Relaxed crystal structures

Ba3Ni2O5 (P4/mmm), relaxed in r2SCAN+U:
{"group": "P4/mmm", "cell": {"a": 3.898, "c": 12.341}, "sites": [["Ba", "1a", 0, 0, 0], ["Ba", "2h", 0.5, 0.5, 0.2233], ["Ni", "2e", 0, 0.5, 0.5], ["O", "1b", 0, 0, 0.5], ["O", "1c", 0.5, 0.5, 0], ["O", "1d", 0.5, 0.5, 0.5], ["O", "2g", 0, 0, 0.2154]]}

Ba3Ni2O5 (Immm), relaxed in r2SCAN+U:
{"group": "Immm", "cell": {"a": 3.896, "b": 3.891, "c": 20.739}, "sites": [["Ba", "2c", 0.5, 0.5, 0], ["Ba", "4i", 0, 0, 0.3165], ["Ni", "4i", 0, 0, 0.0936], ["O", "2a", 0, 0, 0], ["O", "4i", 0, 0, 0.1845], ["O", "4j", 0, 0.5, 0.0948]]}

Ba3Ni2O5 (Cmcm), relaxed in r2SCAN+U:
{"group": "Cmcm", "cell": {"a": 20.342, "b": 5.795, "c": 5.808}, "sites": [["Ba", "4c", 0, 0.2215, 0.25], ["Ba", "8g", 0.1853, 0.2321, 0.25], ["Ni", "8g", 0.0928, 0.7741, 0.25], ["O", "4c", 0, 0.6769, 0.25], ["O", "8e", 0.0937, 0, 0], ["O", "8g", 0.1862, 0.6917, 0.25]]}

Ba3Mg2O5 (Cmc21), no spin, relaxed in r2SCAN+U:
{"group": "Cmc2_1", "cell": {"a": 19.463, "b": 6.146, "c": 5.971}, "sites": [["Ba", "4a", 0, 0.2375, 0.98], ["Ba", "8b", 0.1878, 0.2452, -0.0317], ["Mg", "8b", 0.0922, 0.7961, 0.9862], ["O", "8b", 0.0946, 0.981, 0.7219], ["O", "4a", 0, 0.6581, 0.0042], ["O", "8b", 0.1833, 0.6571, 0.0181]]}

Ba3Ni2O5 (Cmce), relaxed in r2SCAN+U:
{"group": "Cmce", "cell": {"a": 5.858, "b": 20.72, "c": 5.68}, "sites": [["Ba", "4b", 0.5, 0, 0], ["Ba", "8f", 0, 0.3133, 0.9805], ["Ni", "8f", 0, 0.0948, 0.0339], ["O", "4a", 0, 0, 0], ["O", "8e", 0.25, 0.0976, 0.25], ["O", "8f", 0, 0.1858, 0.9419]]}

Ba3Ni2O5 (C2), relaxed in r2SCAN+U:
{"group": "C2", "cell": {"a": 10.614, "b": 9.183, "c": 7.268, "beta": 94.85}, "sites": [["Ba", "2a", 0, 0.321, 0], ["Ba", "4c", 0.1491, 0.7971, 0.3331], ["Ba", "2b", 0, 0.1149, 0.5], ["Ba", "4c", 0.6723, 0.1239, 0.8255], ["Ni", "4c", 0.0914, -0.0317, 0.9125], ["Ni", "4c", 0.2718, -0.0316, 0.723], ["O", "4c", 0.0693, 0.0475, 0.1465], ["O", "4c", 0.2526, 0.884, 0.9695], ["O", "4c", 0.1032, 0.8883, 0.6771], ["O", "4c", 0.4312, 0.0436, 0.7928], ["O", "4c", 0.2541, 0.062, 0.4968]]}

Ba3Ni2O5 (C2), relaxed in r2SCAN+U:
{"group": "C2", "cell": {"a": 13.301, "b": 4.619, "c": 5.462, "beta": 95.33}, "sites": [["Ba", "2a", 0, 0, 0], ["Ba", "4c", 0.1315, 0.4936, 0.4778], ["Ni", "4c", 0.2501, 0.2524, 0.0003], ["O", "4c", 0.2004, 0.002, 0.2293], ["O", "4c", 0.3633, 0.0028, 0.02], ["O", "2b", 0, 0.0436, 0.5]]}

Ba3Ni2O5 (P2221), relaxed in r2SCAN+U:
{"group": "P222_1", "cell": {"a": 5.727, "b": 9.407, "c": 6.542}, "sites": [["Ba", "2d", 0.5, 0.9504, 0.25], ["Ba", "2d", 0.5, 0.3406, 0.25], ["Ba", "2c", 0, 0.6664, 0.25], ["Ni", "2a", -0.0014, 0, 0], ["Ni", "2c", 0, 0.1804, 0.25], ["O", "4e", 0.216, 0.1466, 0.0396], ["O", "4e", 0.7816, 0.1564, 0.0363], ["O", "2b", 0.2636, 0.5, 0]]}

Ba3Ni2O5 (Cmme), relaxed in r2SCAN+U:
{"group": "Cmme", "cell": {"a": 20.38, "b": 5.828, "c": 5.764}, "sites": [["Ba", "4g", 0, 0.25, 0.2219], ["Ba", "8n", 0.1846, 0.25, 0.2457], ["Ni", "8n", 0.0926, 0.25, 0.7776], ["O", "4g", 0, 0.25, 0.6781], ["O", "8h", 0.0931, 0, 0], ["O", "8n", 0.187, 0.25, 0.7088]]}

Ba3Ni2O5 (Cmce), relaxed in r2SCAN+U:
{"group": "Cmce", "cell": {"a": 5.748, "b": 42.667, "c": 5.729}, "sites": [["Ba", "8f", 0, 0.091, 0.4934], ["Ba", "8f", 0, 0.1552, 1.0012], ["Ba", "8f", 0, 0.2183, 0.5028], ["Ni", "8f", 0, 0.0501, 0.0309], ["Ni", "8e", 0.25, 0.0037, 0.25], ["O", "4a", 0, 0, 0], ["O", "4b", 0.5, 0, 0], ["O", "8e", 0.25, 0.0501, 0.25], ["O", "8f", 0, 0.0933, 0.9481], ["O", "8f", 0, 0.1552, 0.4736], ["O", "8f", 0, 0.2182, -0.0177]]}

Ba3Ni2O5 (Pmma), relaxed in r2SCAN+U:
{"group": "Pmma", "cell": {"a": 5.81, "b": 20.389, "c": 5.775}, "sites": [["Ba", "4k", 0.25, 0.0924, 0.2311], ["Ba", "4k", 0.25, 0.2218, 0.7315], ["Ba", "4k", 0.25, 0.407, 0.7214], ["Ni", "2e", 0.25, 0, 0.7733], ["Ni", "2f", 0.25, 0.5, 0.2737], ["Ni", "4k", 0.25, 0.3141, 0.2736], ["O", "2a", 0, 0, 0], ["O", "2d", 0, 0.5, 0.5], ["O", "4h", 0, 0.3134, 0.5], ["O", "4k", 0.25, 0.0936, 0.6937], ["O", "4k", 0.25, 0.2207, 0.1922], ["O", "4k", 0.25, 0.4072, 0.18]]}

Ba3Ni2O5 (P4/nmm), relaxed in r2SCAN+U:
{"group": "P4/nmm", "origin": 2, "cell": {"a": 3.925, "c": 20.964}, "sites": [["Ba", "2c", 0.25, 0.25, 0.0659], ["Ba", "2c", 0.25, 0.25, 0.4332], ["Ba", "2c", 0.25, 0.25, 0.8014], ["Ni", "2c", 0.25, 0.25, 0.2867], ["Ni", "2c", 0.25, 0.25, 0.6545], ["O", "2c", 0.25, 0.25, 0.1909], ["O", "2c", 0.25, 0.25, 0.5583], ["O", "2c", 0.25, 0.25, 0.9312], ["O", "4f", 0.75, 0.25, 0.3161]]}
